Relaxed surfaces of NiGaTa4 (P4/nbm)

Miller indices refer to the conventional cell with roughly a = 6.3 Å, c = 5.0 Å. A slab's termination, or an adsorbate's site, needn't be the most stable one. Unless it was free, the lattice is the bulk crystal's, which may come from another functional.

A (001) slab (6 Ga, 6 Ni and 24 Ta atoms), relaxed in r2SCAN:
36
Lattice="6.2164 0 0 0 6.2164 0 0 0 29.9525" pbc="T T F"
Ga 3.108 3.108 7.441
Ta 4.117 0.967 8.871
Ta 0.967 2.099 8.871
Ta 5.25 4.117 8.871
Ta 2.099 5.25 8.871
Ni 0 0 9.847
Ni 3.108 3.108 9.942
Ta 2.135 0.988 11.16
Ta 5.229 2.135 11.16
Ta 0.988 4.082 11.16
Ta 4.082 5.229 11.16
Ga 0 0 12.449
Ga 3.108 3.108 12.476
Ta 4.091 0.976 13.785
Ta 0.976 2.126 13.785
Ta 5.24 4.091 13.785
Ta 2.126 5.24 13.785
Ni 0 0 14.976
Ni 3.108 3.108 14.976
Ta 2.132 0.982 16.167
Ta 5.234 2.132 16.167
Ta 0.982 4.085 16.167
Ta 4.085 5.234 16.167
Ga 0 0 17.477
Ga 3.108 3.108 17.503
Ta 4.096 0.974 18.793
Ta 0.974 2.121 18.793
Ta 5.243 4.096 18.793
Ta 2.121 5.243 18.793
Ni 0 0 20.01
Ni 3.108 3.108 20.106
Ta 2.142 1.009 21.082
Ta 5.208 2.142 21.082
Ta 1.009 4.075 21.082
Ta 4.075 5.208 21.082
Ga 0 0 22.511

A (001) slab (6 Ga, 6 Ni and 24 Ta atoms), relaxed in r2SCAN with the first 12 atoms held:
36
Lattice="6.2164 0 0 0 6.2164 0 0 0 28.6383" pbc="T T F"
Ta 4.086 0.978 12.467
Ta 0.978 2.131 12.467
Ta 5.239 4.086 12.467
Ta 2.131 5.239 12.467
Ni 0 0 13.662
Ni 3.108 3.108 13.662
Ta 2.131 0.978 14.857
Ta 5.239 2.131 14.857
Ta 0.978 4.086 14.857
Ta 4.086 5.239 14.857
Ga 0 0 16.171
Ga 3.108 3.108 16.171
Ta 4.097 0.989 7.632
Ta 0.989 2.119 7.632
Ta 5.228 4.097 7.632
Ta 2.119 5.228 7.632
Ni 0 0 8.525
Ni 3.108 3.108 8.525
Ta 2.118 0.99 9.854
Ta 5.226 2.118 9.854
Ta 0.99 4.099 9.854
Ta 4.099 5.226 9.854
Ga 0 0 11.156
Ga 3.108 3.108 11.156
Ta 4.086 0.978 17.497
Ta 0.978 2.13 17.497
Ta 5.238 4.086 17.497
Ta 2.13 5.238 17.497
Ni 0 0 18.686
Ni 3.108 3.108 18.686
Ta 2.119 0.989 19.815
Ta 5.227 2.119 19.815
Ta 0.989 4.098 19.815
Ta 4.098 5.227 19.815
Ga 0 0 21.205
Ga 3.108 3.108 21.205

A (211) slab (10 Ga, 10 Ni and 40 Ta atoms), relaxed in r2SCAN:
60
Lattice="7.9887 0 0 1.6859 9.981 0 0 0 25.8428" pbc="T T F"
Ga 0.852 1.238 7.286
Ni 1.722 6.107 7.539
Ta 4.666 3.018 7.893
Ta 5.402 8.024 7.895
Ta 7.23 5.224 8.113
Ta 6.402 0.422 8.152
Ta 1.72 3.651 8.226
Ta 2.578 8.68 8.245
Ga 8.046 7.731 8.402
Ta 3.257 0.762 8.473
Ni 7.258 2.717 8.52
Ta 4.129 5.737 8.532
Ni 6.522 9.158 9.855
Ga 5.692 4.164 9.995
Ta 1.658 6.06 10.041
Ta 0.798 1.073 10.104
Ta 4.093 8.241 10.431
Ta 5.743 1.569 10.541
Ta 3.193 3.297 10.468
Ta 6.575 6.623 10.515
Ta 8.178 3.835 10.824
Ta 8.92 8.869 10.828
Ga 3.268 0.703 11.133
Ni 4.1 5.696 11.103
Ni 1.684 2.233 12.32
Ga 2.505 7.231 12.321
Ta 6.546 9.038 12.49
Ta 5.614 4.131 12.62
Ta 7.274 1.305 12.813
Ta 8.038 6.36 12.86
Ta 2.59 4.633 12.982
Ta 3.353 9.688 13.03
Ta 5.014 6.861 13.223
Ta 4.082 1.954 13.353
Ga 8.123 3.761 13.521
Ni 8.944 8.76 13.523
Ga 5.674 0.309 14.71
Ni 6.528 5.297 14.739
Ta 1.708 2.124 15.015
Ta 2.45 7.158 15.019
Ta 4.053 4.37 15.327
Ta 4.885 9.424 15.302
Ta 6.535 2.752 15.412
Ta 7.435 7.696 15.375
Ta 1.841 9.92 15.739
Ta 0.981 4.933 15.802
Ga 4.936 6.829 15.848
Ni 4.106 1.835 15.988
Ta 6.499 5.256 17.311
Ni 3.37 8.276 17.323
Ta 5.685 0.25 17.369
Ga 2.582 3.262 17.441
Ta 8.05 2.313 17.598
Ta 8.908 7.342 17.617
Ta 2.54 0.59 17.691
Ta 3.398 5.769 17.73
Ta 5.226 2.969 17.948
Ta 5.962 7.975 17.95
Ni 0.917 4.886 18.304
Ga 1.787 9.755 18.557

A (110) slab (6 Ga, 6 Ni and 24 Ta atoms), relaxed in r2SCAN with the first 12 atoms held:
36
Lattice="5.0175 0 0 0 8.7913 0 0 0 26.7046" pbc="T T F"
Ta 3.823 0.815 11.846
Ta 3.823 3.58 11.846
Ta 1.195 5.211 11.846
Ta 1.195 7.976 11.846
Ta 1.195 2.198 13.228
Ta 3.823 6.593 13.228
Ni 0 0 14.043
Ga 2.509 0 14.043
Ni 0 4.396 14.043
Ga 2.509 4.396 14.043
Ta 3.823 2.198 14.859
Ta 1.195 6.593 14.859
Ta 1.16 0.834 7.593
Ta 1.16 3.561 7.593
Ta 3.857 5.23 7.593
Ta 3.857 7.957 7.593
Ta 3.713 2.198 8.577
Ta 1.304 6.593 8.577
Ni 0 0 9.656
Ga 2.509 0 9.691
Ni 0 4.396 9.656
Ga 2.509 4.396 9.691
Ta 1.17 2.198 10.413
Ta 3.848 6.593 10.413
Ta 1.221 0.809 16.279
Ta 1.221 3.587 16.279
Ta 3.796 5.205 16.279
Ta 3.796 7.982 16.279
Ta 3.669 2.198 17.54
Ta 1.349 6.593 17.54
Ni 0 0 18.453
Ni 0 4.396 18.453
Ga 2.509 0 18.696
Ga 2.509 4.396 18.696
Ta 1.097 2.198 18.884
Ta 3.92 6.593 18.884

A (111) slab (8 Ga, 8 Ni and 32 Ta atoms), relaxed in r2SCAN with the first 18 atoms held:
48
Lattice="7.9887 0 0 3.1514 7.3408 0 0 0 27.4331" pbc="T T F"
Ta 3.326 4.824 11.291
Ga 3.262 2.149 11.543
Ga 8.832 5.82 11.543
Ta 8.767 3.145 11.796
Ta 7.266 0.501 12.331
Ta 5.745 2.809 12.331
Ta 4.094 0.066 13.023
Ni 1.686 1.111 13.197
Ni 7.256 4.781 13.197
Ta 4.848 5.827 13.37
Ta 3.197 3.083 14.063
Ta 9.664 5.392 14.063
Ta 8.164 2.747 14.597
Ga 0.11 0.073 14.85
Ga 5.68 3.743 14.85
Ta 5.616 1.068 15.102
Ta 2.594 0.733 15.637
Ta 7.266 5.765 15.637
Ta 4.705 2.028 7.666
Ta 9.29 7.193 7.666
Ga 0.779 0.514 7.999
Ga 6.35 4.184 7.999
Ta 6.417 6.86 8.241
Ta 3.804 5.139 8.51
Ta 2.399 2.472 9.074
Ta 8.788 4.9 9.074
Ta 7.318 2.19 9.58
Ni 4.859 3.189 9.875
Ni 10.417 6.877 9.875
Ta 4.866 0.575 10.16
Ta 1.661 0.132 10.69
Ta 6.347 5.145 10.69
Ta 4.095 5.33 16.296
Ni 4.075 2.723 16.514
Ni 9.68 6.341 16.514
Ta 1.656 3.723 16.75
Ta 8.115 1.001 17.349
Ta 6.54 3.392 17.349
Ta 5.144 0.757 17.802
Ga 2.657 1.603 18.274
Ga 8.091 5.48 18.274
Ta 5.521 6.27 18.376
Ta 4.117 3.744 18.87
Ta 2.646 5.977 18.87
Ta 8.926 3.25 19.435
Ta 6.706 1.787 19.716
Ni 0.92 0.611 19.766
Ni 6.494 4.275 19.766

A (210) slab (8 Ga, 8 Ni and 32 Ta atoms), relaxed in r2SCAN:
48
Lattice="5.0175 0 0 0 13.9003 0 0 0 25.5045" pbc="T T F"
Ga 2.618 8.192 7.69
Ta 1.06 0.333 7.773
Ni 0.061 8.185 7.865
Ta 1.152 10.392 8.142
Ta 1.16 5.915 8.204
Ta 1.171 2.927 8.497
Ta 3.718 4.315 8.937
Ni 0.063 12.463 9.047
Ga 2.682 12.505 8.985
Ta 3.7 1.17 9.069
Ta 3.68 10.03 9.41
Ta 3.785 6.843 9.804
Ta 1.236 8.34 10.235
Ta 1.217 0.411 10.58
Ni 4.977 2.805 10.717
Ta 1.177 5.131 10.736
Ga 2.486 2.802 10.78
Ta 1.22 11.069 10.965
Ta 3.822 12.596 11.483
Ta 3.826 9.25 12.003
Ga 2.508 6.937 12.173
Ni 5.005 6.935 12.151
Ta 3.795 4.6 12.284
Ta 3.857 1.284 12.44
Ta 1.16 2.886 13.065
Ta 1.223 13.47 13.221
Ga 2.51 11.134 13.332
Ni 0.012 11.135 13.354
Ta 1.191 8.82 13.501
Ta 1.196 5.474 14.022
Ta 3.798 7.001 14.54
Ga 2.531 1.368 14.724
Ni 0.04 1.365 14.787
Ta 3.841 12.939 14.769
Ta 3.801 3.759 14.924
Ta 3.781 9.731 15.27
Ta 1.232 11.227 15.701
Ta 1.337 8.041 16.095
Ta 1.318 3 16.435
Ga 2.335 5.566 16.52
Ni 4.955 5.608 16.458
Ta 1.299 13.755 16.567
Ta 3.847 1.243 17.008
Ta 3.857 12.156 17.3
Ta 3.865 7.679 17.362
Ni 4.956 9.886 17.64
Ta 3.958 3.837 17.732
Ga 2.399 9.879 17.815

A (101) slab (6 Ga, 6 Ni and 24 Ta atoms), relaxed in r2SCAN:
36
Lattice="6.2164 0 0 0 7.9887 0 0 0 25.4783" pbc="T T F"
Ga 0.017 1.658 7.594
Ta 0.777 4.282 7.708
Ta 4.328 7.66 7.664
Ni 2.993 5.544 7.859
Ta 4.042 3.24 8.339
Ta 0.951 7.159 8.294
Ta 2.114 1.654 9.506
Ta 5.215 5.601 9.458
Ni 6.206 3.132 9.771
Ga 3.082 7.159 9.88
Ta 5.246 0.753 10.126
Ta 2.122 4.652 10.118
Ta 4.084 3.141 11.332
Ta 0.955 7.199 11.455
Ni 3.127 0.736 11.746
Ga 6.215 4.709 11.777
Ta 0.988 2.237 12.076
Ta 4.091 6.306 12.21
Ta 5.234 0.729 13.268
Ta 2.12 4.798 13.403
Ga 3.11 2.326 13.701
Ni 6.197 6.299 13.732
Ta 2.154 7.825 14.024
Ta 5.241 3.894 14.146
Ta 0.986 2.384 15.36
Ta 4.079 6.282 15.352
Ga 0.027 7.865 15.599
Ni 3.118 3.904 15.707
Ta 4.109 1.434 16.021
Ta 0.994 5.381 15.972
Ta 5.282 3.795 17.139
Ta 2.157 7.865 17.184
Ni 0.115 1.491 17.619
Ta 2.331 2.753 17.771
Ta 4.996 7.364 17.814
Ga 3.092 5.378 17.884

A (332) slab (18 Ga, 18 Ni and 72 Ta atoms), relaxed in r2SCAN:
108
Lattice="8.7913 0 0 0 17.4317 0 0 0 25.2252" pbc="T T F"
Ga 4.429 6.584 7.412
Ga 8.758 6.584 7.412
Ni 0.045 15.122 7.581
Ni 4.351 15.122 7.581
Ta 0.922 2.43 7.716
Ta 3.474 2.43 7.716
Ta 2.198 16.471 7.723
Ta 2.198 5.095 7.807
Ta 2.198 8.075 7.763
Ta 0.92 10.967 7.761
Ta 3.476 10.967 7.761
Ta 2.198 13.606 7.777
Ga 4.51 0.036 8.559
Ga 8.677 0.036 8.559
Ni 4.475 8.714 8.692
Ni 8.712 8.714 8.692
Ta 6.593 1.716 8.774
Ta 5.141 4.356 8.832
Ta 8.046 4.356 8.832
Ta 6.593 10.296 8.783
Ta 6.593 7.243 8.921
Ta 5.16 13.019 8.89
Ta 8.027 13.019 8.89
Ta 6.593 15.801 8.912
Ni 0.026 2.113 10.049
Ni 4.369 2.113 10.049
Ta 0.784 15.161 10.021
Ta 3.612 15.161 10.021
Ta 2.198 0.607 10.064
Ta 2.198 3.613 10.069
Ta 0.804 6.511 10.1
Ta 3.591 6.511 10.1
Ta 2.198 12.379 10.146
Ta 2.198 9.306 10.174
Ga 0.008 10.828 10.189
Ga 4.388 10.828 10.189
Ta 6.593 5.828 11.296
Ta 5.222 8.586 11.273
Ta 7.965 8.586 11.273
Ta 6.593 14.445 11.252
Ta 5.213 17.401 11.263
Ta 7.974 17.401 11.263
Ta 6.593 2.736 11.377
Ga 4.416 4.287 11.4
Ga 8.771 4.287 11.4
Ni 4.407 13.006 11.402
Ni 8.78 13.006 11.402
Ta 6.593 11.571 11.468
Ta 0.823 2.01 12.521
Ta 3.573 2.01 12.521
Ta 2.198 7.877 12.506
Ta 2.198 16.701 12.495
Ni 4.405 6.448 12.613
Ni 8.782 6.448 12.613
Ga 0.003 15.164 12.613
Ga 4.392 15.164 12.613
Ta 2.198 5.02 12.719
Ta 0.823 10.887 12.705
Ta 3.573 10.887 12.705
Ta 2.198 13.627 12.73
Ta 6.593 1.325 13.757
Ga 4.416 8.61 13.825
Ga 8.771 8.61 13.825
Ta 6.593 10.161 13.848
Ni 4.407 17.322 13.823
Ni 8.78 17.322 13.823
Ta 6.593 7.069 13.929
Ta 5.222 4.311 13.953
Ta 7.965 4.311 13.953
Ta 5.213 12.928 13.962
Ta 7.974 12.928 13.962
Ta 6.593 15.884 13.973
Ga 0.008 2.069 15.037
Ga 4.388 2.069 15.037
Ta 2.198 0.518 15.08
Ta 2.198 3.591 15.051
Ta 0.804 6.386 15.125
Ta 3.591 6.386 15.125
Ta 2.198 9.284 15.156
Ni 0.026 10.784 15.176
Ni 4.369 10.784 15.176
Ta 2.198 12.29 15.161
Ta 0.784 15.168 15.204
Ta 3.612 15.168 15.204
Ta 6.593 5.654 16.304
Ta 6.593 14.528 16.313
Ta 5.16 17.31 16.335
Ta 8.027 17.31 16.335
Ta 6.593 2.601 16.442
Ta 5.141 8.541 16.394
Ta 8.046 8.541 16.394
Ni 4.475 4.183 16.534
Ni 8.712 4.183 16.534
Ta 6.593 11.181 16.451
Ga 4.51 12.861 16.666
Ga 8.677 12.861 16.666
Ta 2.198 7.802 17.418
Ta 2.198 16.722 17.448
Ta 0.92 1.93 17.464
Ta 3.476 1.93 17.464
Ta 2.198 4.822 17.463
Ta 0.922 10.467 17.509
Ta 3.474 10.467 17.509
Ta 2.198 13.858 17.502
Ni 0.045 15.207 17.645
Ni 4.351 15.207 17.645
Ga 4.429 6.313 17.813
Ga 8.758 6.313 17.813

A (112) slab (10 Ga, 10 Ni and 40 Ta atoms), relaxed in r2SCAN:
60
Lattice="8.7913 0 0 0 10.1224 0 0 0 25.0898" pbc="T T F"
Ta 6.593 1.265 7.819
Ta 6.593 6.245 7.931
Ga 0.054 7.693 7.928
Ga 4.341 7.693 7.928
Ni 4.439 2.599 8.193
Ni 8.748 2.599 8.193
Ta 0.833 0.123 8.381
Ta 3.563 0.123 8.381
Ta 0.825 5.073 8.364
Ta 3.571 5.073 8.364
Ta 6.593 8.901 8.941
Ta 6.593 3.752 8.958
Ta 2.198 2.445 9.573
Ta 2.198 7.507 9.551
Ta 5.182 1.173 10.317
Ta 8.005 1.173 10.317
Ta 5.15 6.318 10.319
Ta 8.037 6.318 10.319
Ni 0.006 8.788 10.32
Ni 4.39 8.788 10.32
Ga 0 3.721 10.475
Ga 4.396 3.721 10.475
Ta 2.198 0.012 10.986
Ta 2.198 5.129 11.09
Ta 6.593 8.702 11.826
Ta 6.593 3.682 11.986
Ta 0.836 7.497 12.444
Ta 3.56 7.497 12.444
Ni 0.024 4.974 12.545
Ni 4.371 4.974 12.545
Ga 0.006 10.035 12.545
Ga 4.39 10.035 12.545
Ta 0.836 2.452 12.646
Ta 3.56 2.452 12.646
Ta 6.593 6.267 13.104
Ta 6.593 1.246 13.264
Ta 2.198 4.819 14
Ta 2.198 9.936 14.103
Ga 0 6.227 14.614
Ga 4.396 6.227 14.614
Ni 0.006 1.16 14.77
Ni 4.39 1.16 14.77
Ta 5.15 3.63 14.771
Ta 8.037 3.63 14.771
Ta 5.182 8.776 14.772
Ta 8.005 8.776 14.772
Ta 2.198 2.441 15.538
Ta 2.198 7.504 15.517
Ta 6.593 1.048 16.149
Ta 6.593 6.196 16.132
Ta 0.825 4.875 16.726
Ta 3.571 4.875 16.726
Ta 0.833 9.825 16.709
Ta 3.563 9.825 16.709
Ni 4.439 7.35 16.897
Ni 8.748 7.35 16.897
Ga 0.054 2.256 17.162
Ga 4.341 2.256 17.162
Ta 6.593 3.703 17.159
Ta 6.593 8.683 17.271

A (221) slab (12 Ga, 12 Ni and 48 Ta atoms), relaxed in r2SCAN:
72
Lattice="8.7913 0 0 4.3957 10.9555 0 0 0 26.979" pbc="T T F"
Ni 4.487 9.185 7.663
Ta 6.579 7.668 7.915
Ta 5.319 5.046 8.109
Ta 7.867 5.03 8.137
Ga 4.33 0.607 8.311
Ga 8.798 0.609 8.286
Ta 6.563 2.09 8.487
Ta 10.933 10.108 8.803
Ta 3.675 7.2 9.038
Ta 9.522 7.2 9.037
Ta 2.194 4.469 9.192
Ni 4.311 2.874 9.322
Ni 8.855 2.878 9.312
Ta 2.181 1.47 9.766
Ta 8.033 9.423 9.898
Ta 5.229 9.452 9.962
Ta 6.598 6.656 10.335
Ga 4.402 5.11 10.533
Ga 8.8 5.12 10.554
Ta 6.601 3.616 10.731
Ta 5.207 0.849 10.958
Ta 7.984 0.862 10.966
Ta 10.998 8.887 11.199
Ni 4.408 7.443 11.492
Ni 8.793 7.435 11.485
Ta 11.002 6.029 11.704
Ta 3.571 3.03 11.926
Ta 9.61 3.034 11.947
Ta 2.197 0.302 12.26
Ga 4.396 9.749 12.497
Ga 8.786 9.732 12.47
Ta 6.592 8.232 12.766
Ta 5.213 5.444 13.031
Ta 7.968 5.451 13.041
Ta 6.601 2.474 13.241
Ni 4.393 1.063 13.477
Ni 8.794 1.075 13.502
Ta 10.982 10.618 13.738
Ta 3.578 7.649 13.948
Ta 9.615 7.642 13.938
Ta 2.2 4.861 14.213
Ga 4.395 3.343 14.482
Ga 8.797 3.36 14.509
Ta 2.198 1.835 14.719
Ta 7.972 10.059 15.032
Ta 5.22 10.063 15.053
Ta 6.581 7.064 15.275
Ni 4.383 5.649 15.487
Ni 8.79 5.658 15.494
Ta 6.585 4.205 15.78
Ta 5.203 1.275 16.013
Ta 7.98 1.288 16.021
Ta 10.982 9.477 16.248
Ga 4.39 7.983 16.446
Ga 8.782 7.973 16.425
Ta 10.985 6.437 16.644
Ta 3.562 3.64 17.017
Ta 9.55 3.669 17.081
Ta 2.215 0.667 17.213
Ni 4.48 10.219 17.657
Ni 8.728 10.215 17.667
Ta 6.597 8.624 17.787
Ta 5.117 5.892 17.941
Ta 8.061 5.893 17.942
Ta 6.65 2.985 18.176
Ta 6.624 0.047 18.492
Ga 4.389 1.528 18.693
Ga 8.857 1.53 18.668
Ta 9.715 8.063 18.842
Ta 3.472 8.047 18.87
Ta 2.213 5.425 19.064
Ni 4.305 3.907 19.316

A (201) slab (8 Ga, 8 Ni and 32 Ta atoms), relaxed in r2SCAN with the first 24 atoms held:
48
Lattice="6.2164 0 0 0 11.8044 0 0 0 24.4889" pbc="T T F"
Ta 4.086 0.491 10.092
Ta 5.239 6.393 10.092
Ga 3.108 4.761 10.231
Ga 0 10.663 10.231
Ta 5.239 3.129 10.37
Ta 4.086 9.032 10.37
Ta 2.131 2.522 11.35
Ta 0.978 8.424 11.35
Ni 0 0.992 11.552
Ni 3.108 6.894 11.552
Ta 0.978 5.364 11.754
Ta 2.131 11.266 11.754
Ta 4.086 4.756 12.735
Ta 5.239 10.659 12.735
Ga 0 3.124 12.874
Ga 3.108 9.027 12.874
Ta 4.086 1.492 13.012
Ta 5.239 7.395 13.012
Ta 0.978 0.885 13.993
Ta 2.131 6.787 13.993
Ni 0 5.257 14.195
Ni 3.108 11.159 14.195
Ta 2.131 3.727 14.397
Ta 0.978 9.629 14.397
Ga 2.969 0.606 7.423
Ga 0.139 6.509 7.423
Ta 5.161 2.2 7.705
Ta 4.163 8.102 7.705
Ta 4.333 4.858 7.917
Ta 4.992 10.76 7.917
Ta 0.911 4.196 8.714
Ta 2.197 10.098 8.714
Ni 3.018 2.669 8.825
Ni 0.09 8.571 8.825
Ta 0.949 1.124 9.152
Ta 2.159 7.026 9.152
Ta 5.296 3.106 15.34
Ta 4.029 9.008 15.34
Ga 3.221 1.443 15.593
Ta 3.98 5.728 15.647
Ga 6.104 7.345 15.593
Ta 5.344 11.631 15.647
Ta 1.193 5.18 16.483
Ta 1.915 11.082 16.483
Ta 0.91 1.848 16.751
Ni 3.085 3.569 16.824
Ta 2.198 7.75 16.751
Ni 0.023 9.471 16.824

A (310) slab (12 Ga, 12 Ni and 48 Ta atoms), relaxed in r2SCAN:
72
Lattice="5.0175 0 0 0 19.658 0 0 0 25.4583" pbc="T T F"
Ga 2.61 1.995 7.568
Ta 3.83 6.298 7.647
Ga 2.407 11.824 7.568
Ta 1.188 16.127 7.647
Ni 0.088 2.022 7.71
Ta 3.869 9.415 7.716
Ni 4.929 11.851 7.71
Ta 1.148 19.244 7.716
Ta 1.212 4.288 8.21
Ta 3.805 14.117 8.21
Ta 1.271 7.606 8.25
Ta 3.747 17.435 8.25
Ta 3.759 0.238 9.357
Ta 1.259 10.067 9.357
Ta 3.769 3.554 9.53
Ta 1.248 13.383 9.53
Ni 0.007 5.886 9.807
Ni 5.011 15.715 9.807
Ga 2.508 5.892 9.887
Ga 2.509 15.721 9.887
Ta 1.195 1.705 10.003
Ta 3.823 11.534 10.003
Ta 3.813 8.23 10.057
Ta 1.204 18.059 10.057
Ta 1.194 4.141 11.399
Ta 3.824 13.97 11.399
Ta 1.205 7.527 11.521
Ta 3.812 17.356 11.521
Ga 2.499 0.041 11.719
Ni 5.01 0.031 11.711
Ni 0.007 9.86 11.711
Ga 2.519 9.87 11.719
Ta 3.828 2.328 12.001
Ta 1.189 12.157 12.001
Ta 3.844 5.627 12.162
Ta 1.174 15.456 12.162
Ta 3.844 8.134 13.296
Ta 1.174 17.963 13.296
Ta 1.189 1.604 13.457
Ta 3.828 11.433 13.457
Ni 0.007 3.9 13.748
Ga 2.519 3.891 13.739
Ga 2.499 13.72 13.739
Ni 5.01 13.729 13.748
Ta 1.205 6.233 13.938
Ta 3.812 16.062 13.938
Ta 1.194 9.62 14.06
Ta 3.824 19.449 14.06
Ta 3.813 5.531 15.402
Ta 1.204 15.36 15.402
Ta 3.823 2.226 15.455
Ta 1.195 12.055 15.455
Ga 2.508 7.869 15.572
Ga 2.509 17.698 15.572
Ni 0.007 7.875 15.651
Ni 5.011 17.704 15.651
Ta 1.248 0.377 15.928
Ta 3.769 10.206 15.928
Ta 1.259 3.693 16.101
Ta 3.759 13.522 16.101
Ta 1.271 6.155 17.208
Ta 1.212 9.472 17.249
Ta 3.747 15.984 17.208
Ta 3.805 19.301 17.249
Ni 4.929 1.91 17.748
Ta 3.869 4.346 17.742
Ni 0.088 11.739 17.748
Ta 1.148 14.175 17.742
Ta 3.83 7.463 17.811
Ta 1.188 17.292 17.811
Ga 2.407 1.936 17.891
Ga 2.61 11.765 17.891

A (102) slab (10 Ga, 10 Ni and 40 Ta atoms), relaxed in r2SCAN with the first 22 atoms held:
60
Lattice="6.2164 0 0 0 13.4071 0 0 0 26.4213" pbc="T T F"
Ni 3.108 6.638 11.25
Ga 3.108 13.341 11.25
Ta 4.086 9.061 11.56
Ta 2.131 2.402 11.671
Ta 0.978 7.991 11.992
Ta 5.239 1.333 12.103
Ni 0 3.756 12.413
Ga 0 10.459 12.413
Ta 5.239 6.178 12.724
Ta 0.978 12.927 12.835
Ta 2.131 5.109 13.155
Ta 4.086 11.857 13.266
Ni 3.108 0.873 13.576
Ga 3.108 7.577 13.576
Ta 4.086 3.296 13.887
Ta 2.131 10.044 13.998
Ta 0.978 2.227 14.318
Ta 5.239 8.975 14.429
Ga 0 4.694 14.74
Ni 0 11.398 14.74
Ta 5.239 0.414 15.05
Ta 0.978 7.162 15.161
Ga 6.21 8.671 7.731
Ta 5.241 12.882 7.739
Ni 6.059 2.05 7.852
Ta 1.033 11.128 8.322
Ta 5.586 4.592 8.391
Ta 2.124 3.212 8.719
Ga 3.08 5.757 8.717
Ta 4.088 10.1 8.735
Ni 3.123 12.465 8.867
Ta 4.153 1.468 9.339
Ta 2.136 8.244 9.422
Ta 1.036 0.432 9.56
Ta 5.192 7.108 9.78
Ni 6.203 9.542 10.088
Ga 0.011 2.826 10.203
Ta 5.278 11.996 10.423
Ta 1.014 5.274 10.541
Ta 4.086 4.235 10.795
Ta 2.124 10.88 10.828
Ta 4.087 6.09 15.539
Ta 2.109 12.755 15.504
Ga 3.092 1.828 15.827
Ni 3.127 8.51 15.928
Ta 2.12 4.259 16.298
Ta 4.098 10.926 16.311
Ta 1.028 9.887 16.588
Ta 5.269 3.128 16.722
Ni 6.164 5.63 17.167
Ta 5.226 7.956 17.266
Ga 6.162 12.283 17.266
Ta 1.046 1.318 17.415
Ta 2.087 6.878 17.703
Ta 4.167 0.507 17.757
Ta 2.358 11.941 18.208
Ni 3.052 2.729 18.264
Ta 3.951 5.066 18.302
Ga 3.097 9.318 18.349
Ta 0.922 4.022 18.676
